Relaxed structures: P2/c ZnWO4(110) on I-42d CuBSe2(110)

2 cells of ZnWO4(110) on 2 of CuBSe2(110), with [1-10] along [1-10]; the film is strained by +1.4% and −1.8% in the plane and +0.4% along its normal. The learned potential PET-MAD placed the film on the substrate, for up to three pairs of terminations. DFT then relaxed up to 6 Å on each side of the interface, with the rest of the substrate held and the rest of the film rigid, and the same atoms of each slab alone.

The interface (20 B, 20 Cu, 80 O, 40 Se, 20 W and 20 Zn atoms), relaxed in r2SCAN+rVV10:
200
Lattice="4.5623 5.8993 0 -7.6281 5.8993 0 0 0 50.4" pbc="T T F"
Se -0.866 0.95 6.65
Se -2.399 6.85 6.65
Se 1.321 3.395 7.304
Se -0.212 9.294 7.304
B -0.532 2.562 7.65
Cu -4.202 5.713 7.581
Cu 1.894 5.713 7.581
B -2.066 8.461 7.65
Cu -0.129 0.221 8.815
Se -1.758 3.617 8.846
Cu -1.662 6.121 8.815
Se -3.291 9.516 8.846
B -3.735 2.938 9.025
B -5.268 8.837 9.025
Se -5.447 6.767 9.233
Se 0.648 6.767 9.233
Se -4.629 3.819 10.725
Se 1.467 3.819 10.725
Cu -0.732 2.962 10.907
B -4.588 5.894 10.904
B 1.508 5.894 10.904
Cu -2.265 8.861 10.907
Se -2.596 6.506 11.039
Se 3.499 6.506 11.039
Se -5.639 6.501 12.584
Se 0.456 6.501 12.584
B 0 0 12.755
Cu -3.814 2.95 12.755
Cu 2.281 2.95 12.755
B -1.533 5.899 12.755
Se -1.615 3.823 12.927
Se -3.148 9.722 12.927
Se -0.848 0.874 14.448
Se -2.381 6.773 14.448
B -0.766 2.95 14.62
Cu -4.58 5.899 14.62
Cu 1.515 5.899 14.62
B -2.299 8.849 14.62
Se 1.222 3.551 14.792
Se -0.311 9.45 14.792
Se -1.825 3.551 16.312
Se -3.358 9.45 16.312
Cu 0 0 16.484
B -3.814 2.95 16.484
B 2.281 2.95 16.484
Cu -1.533 5.899 16.484
Se -5.429 6.773 16.656
Se 0.666 6.773 16.656
Se -4.662 3.823 18.177
Se 1.433 3.823 18.177
Cu -0.766 2.95 18.349
B -4.58 5.899 18.349
B 1.515 5.899 18.349
Cu -2.299 8.849 18.349
Se -2.592 6.501 18.521
Se 3.504 6.501 18.521
Se 0.454 6.509 20.014
Se -5.625 6.489 20.055
B 0.014 0.022 20.213
Cu -3.752 2.944 20.18
B -1.542 5.893 20.22
Cu -5.338 8.834 20.199
Se -3.164 9.746 20.36
Se -1.569 3.822 20.47
Se -0.809 0.877 21.927
Cu 1.603 5.819 21.91
Se -2.448 6.798 21.866
B -2.285 8.88 22.012
B -0.685 2.974 22.204
Cu -4.646 5.929 22.19
Se -0.306 9.459 22.174
Se 1.314 3.498 22.286
Cu -1.564 5.789 23.809
Se 0.61 6.606 23.845
Se -3.247 9.414 23.784
B 0.243 8.545 23.934
Se -1.745 3.486 23.956
Cu -3.057 11.77 23.987
B 2.294 2.97 24.1
Se -5.43 6.773 24.267
O -0.432 9.086 25.001
O 1.806 3.755 25.184
O 3.139 6.613 25.36
O -2.273 6.702 25.64
Zn -0.567 2.516 25.907
W 1.938 5.455 26.019
Zn -4.04 5.818 26.012
W -1.873 8.375 26.054
O -3.36 9.109 26.64
O -3.255 4.148 26.721
O 0.392 5.969 26.697
O 0.614 1.198 26.787
O 2.757 5.279 27.612
O -0.989 8.324 27.607
O -0.766 3.479 27.731
O -4.544 6.494 27.817
W -2.571 3.667 28.28
W -6.374 6.618 28.346
Zn -0.247 6.626 28.433
Zn -4.058 9.573 28.448
O 1.624 7.812 28.477
O -2.171 10.763 28.52
O 1.745 2.787 28.612
O -2.066 5.736 28.583
O -0.142 1.406 29.437
O -3.938 4.364 29.411
O -3.033 8.163 29.45
O 0.754 5.203 29.46
Zn 2.612 6.428 29.606
Zn -1.171 9.392 29.63
W 0.345 3.472 29.66
W -3.452 6.432 29.655
O -1.482 3.629 30.126
O -5.276 6.581 30.167
O 3.348 4.647 30.322
O -0.461 7.593 30.316
O 0.99 3.123 31.289
O -2.825 6.073 31.289
O 1.999 7.066 31.447
O -1.816 10.016 31.447
Zn -2.096 4.27 31.952
Zn -5.91 7.219 31.952
W 0.166 7.192 31.953
W -3.648 10.142 31.953
O -0.092 0.429 32.191
O -3.906 3.379 32.191
O -0.24 5.462 32.164
O -4.054 8.411 32.164
O -1.06 2.875 33.049
O 2.603 4.957 33.024
O -4.874 5.825 33.049
O -1.211 7.906 33.024
W -1.469 1.145 33.262
W -5.283 4.095 33.262
Zn 0.791 4.065 33.262
Zn -3.023 7.014 33.262
O 1.263 7.17 33.769
O -2.551 10.119 33.769
O 1.524 2.262 33.924
O -2.29 5.212 33.924
O -0.861 0.768 34.907
O -4.675 3.718 34.907
O 0.148 4.711 35.065
O -3.666 7.66 35.065
W -1.685 4.837 35.571
W -5.499 7.787 35.571
Zn 0.616 7.814 35.571
Zn -3.198 10.763 35.571
O -2.09 3.106 35.783
O 2.62 3.973 35.81
O -5.904 6.056 35.783
O -1.194 6.923 35.81
O 0.752 2.601 36.643
O -3.062 5.551 36.643
O 1.652 6.419 36.667
O -2.162 9.369 36.667
Zn -1.06 1.709 36.88
Zn -4.874 4.659 36.88
W 1.243 4.689 36.881
W -2.571 7.639 36.881
O -0.588 4.814 37.388
O -4.402 7.764 37.388
O 4.236 5.806 37.543
O 0.421 8.756 37.543
O 1.886 4.296 38.505
O -1.928 7.245 38.505
O -1.682 2.325 38.693
O -5.496 5.274 38.693
Zn -1.233 5.455 39.212
Zn -5.047 8.405 39.212
W 1.057 8.37 39.168
W -2.757 11.319 39.168
O 0.778 1.596 39.437
O -3.036 4.546 39.437
O 0.693 6.642 39.387
O -3.121 9.592 39.387
O -0.207 4.047 40.263
O 3.513 6.098 40.313
O -4.021 6.997 40.263
O -0.301 9.048 40.313
W -0.589 2.336 40.515
Zn 1.695 5.18 40.45
W -4.404 5.285 40.515
Zn -2.119 8.13 40.45
O -2.428 2.44 41.036
O -6.242 5.39 41.036
O 2.448 3.427 41.085
O -1.366 6.376 41.085
O 0.003 1.961 42.144
O -3.811 4.91 42.144
O 1.091 5.487 42.283
O -2.723 8.437 42.283
Zn -3.52 3.084 42.519
Zn -7.334 6.033 42.519
W -0.478 6.212 42.672
W -4.293 9.162 42.672
O -0.043 7.808 43.429
O -3.857 10.757 43.429
O -1.336 5.156 43.724
O -5.15 8.105 43.724

The strained slab of P2/c ZnWO4(110) alone (80 O, 20 W and 20 Zn atoms), relaxed in r2SCAN+rVV10:
120
Lattice="4.5623 5.8993 0 -7.6281 5.8993 0 0 0 32" pbc="T T F"
O 2.725 6.72 6.69
O -1.089 9.668 6.689
O 1.436 4.058 6.978
O -2.377 7.007 6.978
W 1.87 5.656 7.737
W -1.944 8.606 7.737
Zn 0.33 2.89 7.889
Zn -3.482 5.84 7.891
O 0.301 6.382 8.137
O -3.513 9.332 8.136
O 0.623 1.063 8.281
O -3.191 4.012 8.281
O 2.759 5.494 9.324
O -1.055 8.444 9.324
O -0.75 3.536 9.389
O -4.564 6.486 9.389
W -2.592 3.638 9.909
W -6.406 6.589 9.908
Zn -0.314 6.688 9.974
Zn -4.128 9.637 9.973
O 1.683 2.827 10.103
O -2.132 5.777 10.103
O 1.594 7.823 10.15
O -2.22 10.773 10.149
O -0.14 1.427 10.991
O -3.954 4.377 10.991
O 0.693 5.235 11.039
O -3.121 8.185 11.039
Zn 2.617 6.42 11.206
Zn -1.197 9.37 11.206
W 0.331 3.505 11.253
W -3.484 6.454 11.253
O -1.495 3.648 11.727
O -5.309 6.598 11.727
O 3.311 4.629 11.92
O -0.504 7.579 11.92
O 0.973 3.118 12.877
O -2.841 6.068 12.877
O 1.982 7.061 13.035
O -1.832 10.01 13.035
Zn -2.112 4.264 13.541
Zn -5.927 7.214 13.541
W 0.149 7.187 13.541
W -3.665 10.137 13.541
O -0.108 0.424 13.78
O -3.922 3.373 13.78
O -0.256 5.456 13.752
O -4.07 8.406 13.752
O -1.077 2.87 14.637
O 2.586 4.951 14.612
O -4.891 5.82 14.637
O -1.228 7.901 14.612
Zn 0.774 4.059 14.85
Zn -3.04 7.009 14.85
W 3.077 7.039 14.85
W -0.737 9.989 14.85
O 1.246 7.164 15.357
O -2.568 10.114 15.357
O 1.507 2.257 15.512
O -2.307 5.206 15.512
O -0.878 0.763 16.495
O -4.692 3.712 16.495
O 0.131 4.705 16.654
O -3.683 7.655 16.654
W -1.702 4.832 17.16
W -5.516 7.781 17.16
Zn 0.599 7.808 17.159
Zn -3.215 10.758 17.159
O -2.107 3.101 17.371
O 2.603 3.968 17.398
O -5.921 6.051 17.371
O -1.211 6.917 17.398
O 0.736 2.596 18.231
O -3.078 5.546 18.231
O 1.635 6.414 18.256
O -2.179 9.364 18.256
Zn -1.076 1.704 18.468
Zn -4.89 4.654 18.468
W 1.226 4.684 18.469
W -2.588 7.633 18.469
O -0.605 4.809 18.976
O -4.419 7.759 18.976
O 4.219 5.801 19.131
O 0.405 8.75 19.131
O 1.869 4.29 20.093
O -1.945 7.24 20.093
O -1.698 2.32 20.281
O -5.513 5.269 20.281
Zn -1.249 5.45 20.801
Zn -5.064 8.4 20.801
W 1.04 8.365 20.756
W -2.774 11.314 20.756
O 0.762 1.591 21.026
O -3.052 4.541 21.026
O 0.677 6.637 20.975
O -3.138 9.586 20.975
O -0.224 4.042 21.851
O 3.496 6.093 21.902
O -4.038 6.991 21.851
O -0.318 9.042 21.902
Zn 1.678 5.175 22.039
Zn -2.136 8.124 22.039
W -0.606 2.33 22.103
W -4.42 5.28 22.103
O -2.445 2.435 22.625
O -6.259 5.385 22.625
O 2.431 3.421 22.673
O -1.383 6.371 22.673
O -0.014 1.955 23.732
O -3.828 4.905 23.732
O 1.074 5.482 23.871
O -2.74 8.432 23.871
Zn -3.536 3.078 24.107
Zn -7.35 6.028 24.107
W -0.495 6.207 24.261
W -4.309 9.157 24.261
O -0.059 7.802 25.017
O -3.874 10.752 25.017
O -1.353 5.151 25.312
O -5.167 8.1 25.312

The interface (20 B, 20 Cu, 80 O, 40 Se, 20 W and 20 Zn atoms), relaxed in r2SCAN+rVV10:
200
Lattice="4.5623 5.8993 0 -7.6281 5.8993 0 0 0 51.2" pbc="T T F"
Se -0.866 0.95 6.596
Se -2.399 6.85 6.596
Se 1.321 3.395 7.25
Se -0.212 9.294 7.25
Cu -4.202 5.713 7.527
Cu 1.894 5.713 7.527
B -0.532 2.562 7.595
B -2.066 8.461 7.595
Cu -0.129 0.221 8.76
Se -1.758 3.617 8.791
Cu -1.662 6.121 8.76
Se -3.291 9.516 8.791
B -3.735 2.938 8.97
B -5.268 8.837 8.97
Se -5.447 6.767 9.178
Se 0.648 6.767 9.178
Se -4.629 3.819 10.671
Se 1.467 3.819 10.671
B -4.588 5.894 10.85
B 1.508 5.894 10.85
Cu -0.732 2.962 10.852
Cu -2.265 8.861 10.852
Se -2.596 6.506 10.985
Se 3.499 6.506 10.985
Se -5.639 6.501 12.529
Se 0.456 6.501 12.529
B 0 0 12.701
Cu -3.814 2.95 12.701
Cu 2.281 2.95 12.701
B -1.533 5.899 12.701
Se -1.615 3.823 12.873
Se -3.148 9.722 12.873
Se -0.848 0.874 14.393
Se -2.381 6.773 14.393
B -0.766 2.95 14.565
Cu -4.58 5.899 14.565
Cu 1.515 5.899 14.565
B -2.299 8.849 14.565
Se 1.222 3.551 14.737
Se -0.311 9.45 14.737
Se -1.825 3.551 16.258
Se -3.358 9.45 16.258
Cu 0 0 16.43
B -3.814 2.95 16.43
B 2.281 2.95 16.43
Cu -1.533 5.899 16.43
Se -5.429 6.773 16.602
Se 0.666 6.773 16.602
Se -4.662 3.823 18.122
Se 1.433 3.823 18.122
Cu -0.766 2.95 18.294
B -4.58 5.899 18.294
B 1.515 5.899 18.294
Cu -2.299 8.849 18.294
Se -2.592 6.501 18.466
Se 3.504 6.501 18.466
Se -5.639 6.496 20.004
Se 0.459 6.503 20.003
Cu -3.756 2.955 20.129
Cu 2.275 2.947 20.195
B -1.543 5.894 20.159
B -3.071 11.782 20.157
Se -1.566 3.821 20.327
Se -3.149 9.707 20.322
Se -0.832 0.87 21.831
Se -2.418 6.75 21.843
B -0.656 2.959 22.022
B -2.307 8.828 22.035
Cu 1.455 5.977 22.132
Se -0.298 9.491 22.138
Cu -4.685 5.986 22.17
Se 1.304 3.58 22.275
B 1 8.502 23.281
Cu -7.255 5.729 23.561
Se -1.74 3.43 23.693
Cu -1.276 5.835 23.669
Se -3.216 9.338 23.809
B -5.302 8.709 24.017
Se 0.772 6.865 24.222
Se -5.333 6.7 24.333
O 1.831 3.414 25.216
O -2.104 6.082 25.449
O 0.71 5.479 26.59
O -3.062 8.388 26.619
W 1.368 3.836 26.919
W -2.503 6.692 27.003
O -0.193 2.851 27.147
O 3.24 4.806 27.223
Zn -0.872 0.844 27.267
O -4.076 5.74 27.307
O -0.572 7.75 27.29
Zn -4.737 3.783 27.412
O 2.02 7.432 28.047
O -5.232 8.527 28.036
O -1.389 5.565 28.137
O -1.843 10.405 28.075
W 0.468 6.532 28.349
W -3.363 9.448 28.336
Zn -1.601 3.629 28.454
Zn -5.485 6.598 28.463
O 1.073 4.794 28.859
O 0.189 0.881 29.026
O -2.762 7.782 28.964
O -3.586 3.789 29.063
O 0.019 7.053 30.011
O -3.852 10.021 29.977
O -0.917 3.09 30.197
O -4.743 6.034 30.199
Zn 1.9 4.313 30.644
W -0.349 1.338 30.707
W -4.161 4.294 30.716
Zn -1.888 7.266 30.679
O 1.546 2.332 30.923
O -2.268 5.289 30.936
O 2.622 6.453 30.875
O -1.19 9.403 30.878
O -3.126 3.136 31.762
O 0.344 4.966 31.787
O -6.94 6.085 31.762
O -3.471 7.916 31.787
W -1.228 4.136 32
W -5.043 7.085 32
Zn 1.029 7.057 32
Zn -2.785 10.007 32
O -0.647 2.395 32.507
O -4.461 5.345 32.507
O 2.914 4.363 32.662
O -0.9 7.313 32.662
O -1.746 4.629 33.645
O -5.56 7.578 33.645
O 1.816 6.597 33.803
O -1.998 9.547 33.803
Zn 0.139 1.931 34.309
Zn -3.675 4.881 34.309
W 2.399 4.855 34.309
W -1.415 7.804 34.309
O 0.826 4.027 34.52
O 4.294 5.855 34.548
O -2.988 6.977 34.52
O 0.48 8.804 34.548
O -1.471 2.583 35.405
O -5.285 5.533 35.405
O -0.378 6.652 35.381
O -4.192 9.601 35.381
Zn -0.785 4.673 35.618
Zn -4.599 7.623 35.618
W 1.52 7.651 35.619
W -2.294 10.601 35.619
O 2.101 5.911 36.126
O -1.713 8.861 36.126
O 1.1 1.98 36.281
O -2.714 4.929 36.281
O 1.002 8.145 37.264
O -2.812 11.094 37.264
O 0.002 4.213 37.422
O -3.812 7.163 37.422
W 0.585 2.471 37.928
W -3.229 5.421 37.928
Zn 2.887 5.447 37.928
Zn -0.927 8.396 37.928
O -0.988 1.644 38.139
O -4.802 4.593 38.139
O 2.48 3.471 38.167
O -1.334 6.421 38.167
O -2.191 4.263 38.981
O 1.288 6.042 39.04
O -6.005 7.213 38.981
O -2.526 8.992 39.04
W -0.299 5.262 39.214
W -4.113 8.211 39.214
Zn -2.556 2.284 39.293
Zn -6.37 5.233 39.293
O 0.284 3.519 39.728
O -3.531 6.469 39.728
O 3.942 5.437 39.947
O 0.128 8.387 39.947
O -0.873 5.738 40.867
O -4.687 8.687 40.867
O -1.672 1.777 40.989
O -5.486 4.727 40.989
Zn 0.947 2.972 41.493
Zn -2.867 5.922 41.493
W 3.49 6.025 41.602
W -0.324 8.974 41.602
O 0.77 1.046 41.864
O -3.044 3.996 41.864
O 1.965 5.061 41.875
O -1.849 8.01 41.875
Zn 0.29 5.796 42.493
Zn -3.524 8.746 42.493
O -0.375 3.828 42.731
O -4.189 6.778 42.731
O 0.7 7.708 42.691
O -3.114 10.658 42.691
W -1.977 2.866 43.064
W -5.791 5.816 43.064
O -1.39 1.17 43.374
O -5.204 4.119 43.374
O -2.394 3.471 44.588
O -6.208 6.42 44.588

The strained slab of P2/c ZnWO4(110) alone (80 O, 20 W and 20 Zn atoms), relaxed in r2SCAN+rVV10:
120
Lattice="4.5623 5.8993 0 -7.6281 5.8993 0 0 0 33.6" pbc="T T F"
O 1.784 3.137 7.171
O -2.03 6.087 7.171
O 0.768 5.434 8.382
O -3.046 8.384 8.382
W 1.36 3.74 8.693
W -2.455 6.689 8.693
O -0.237 2.773 9.027
O -4.052 5.722 9.027
O 3.236 4.782 9.073
O -0.578 7.732 9.073
Zn -0.915 0.801 9.258
Zn -4.729 3.751 9.258
O -1.391 5.549 9.9
O 1.974 7.43 9.89
O -5.205 8.499 9.9
O -1.84 10.38 9.89
W 0.448 6.467 10.161
W -3.366 9.416 10.161
Zn -1.576 3.625 10.271
Zn -5.391 6.574 10.271
O 1.049 4.818 10.772
O -2.765 7.768 10.772
O 0.242 0.855 10.901
O -3.572 3.804 10.901
O -0.008 7.066 11.81
O -3.822 10.016 11.81
O -0.912 3.08 12.04
O -4.726 6.029 12.04
Zn 1.929 4.308 12.473
Zn -1.885 7.257 12.473
W -0.33 1.335 12.551
W -4.144 4.285 12.551
O 2.64 6.457 12.718
O -1.173 9.407 12.718
O 1.561 2.333 12.78
O -2.253 5.283 12.78
O -3.109 3.129 13.6
O 0.36 4.96 13.625
O -6.923 6.079 13.6
O -3.454 7.909 13.625
W -1.212 4.129 13.838
W -5.026 7.078 13.838
Zn 1.046 7.05 13.838
Zn -2.768 10 13.838
O -0.63 2.388 14.345
O -4.444 5.338 14.345
O 2.931 4.357 14.5
O -0.883 7.306 14.5
O -1.73 4.622 15.484
O -5.544 7.572 15.484
O 1.833 6.59 15.642
O -1.982 9.54 15.642
Zn 0.156 1.924 16.147
W 2.416 4.848 16.148
Zn -3.658 4.874 16.147
W -1.398 7.798 16.148
O 0.843 4.02 16.359
O 4.311 5.848 16.387
O -2.971 6.97 16.359
O 0.497 8.797 16.387
O -1.454 2.576 17.244
O -5.268 5.526 17.244
O -0.361 6.645 17.219
O -4.175 9.594 17.219
Zn -0.768 4.667 17.457
Zn -4.583 7.616 17.457
W 1.536 7.645 17.457
W -2.278 10.594 17.457
O 2.118 5.904 17.964
O -1.696 8.854 17.964
O 1.117 1.973 18.119
O -2.698 4.923 18.119
O 1.018 8.138 19.102
O -2.796 11.088 19.102
O 0.018 4.207 19.26
O -3.796 7.156 19.26
W 0.602 2.465 19.766
W -3.212 5.414 19.766
Zn 2.904 5.44 19.766
Zn -0.91 8.39 19.766
O -0.972 1.637 19.977
O 2.497 3.464 20.005
O -4.786 4.587 19.977
O -1.317 6.414 20.005
O -2.174 4.257 20.819
O -5.988 7.206 20.819
O 1.305 6.036 20.878
O -2.509 8.985 20.878
Zn -2.54 2.277 21.132
Zn -6.354 5.226 21.132
W -0.283 5.255 21.052
W -4.097 8.205 21.052
O 0.3 3.512 21.566
O -3.514 6.462 21.566
O 3.959 5.431 21.785
O 0.145 8.38 21.785
O -0.857 5.731 22.705
O -4.671 8.681 22.705
O -1.655 1.77 22.827
O -5.469 4.72 22.827
Zn 0.964 2.965 23.332
Zn -2.85 5.915 23.332
W 3.506 6.018 23.44
W -0.308 8.968 23.44
O 0.786 1.04 23.702
O -3.028 3.989 23.702
O 1.982 5.054 23.713
O -1.833 8.004 23.713
Zn 0.307 5.789 24.331
Zn -3.507 8.739 24.331
O 0.716 7.702 24.529
O -3.098 10.651 24.529
O -0.358 3.821 24.569
O -4.173 6.771 24.569
W -1.96 2.859 24.903
W -5.774 5.809 24.903
O -1.373 1.163 25.213
O -5.187 4.113 25.213
O -2.377 3.464 26.427
O -6.191 6.414 26.427
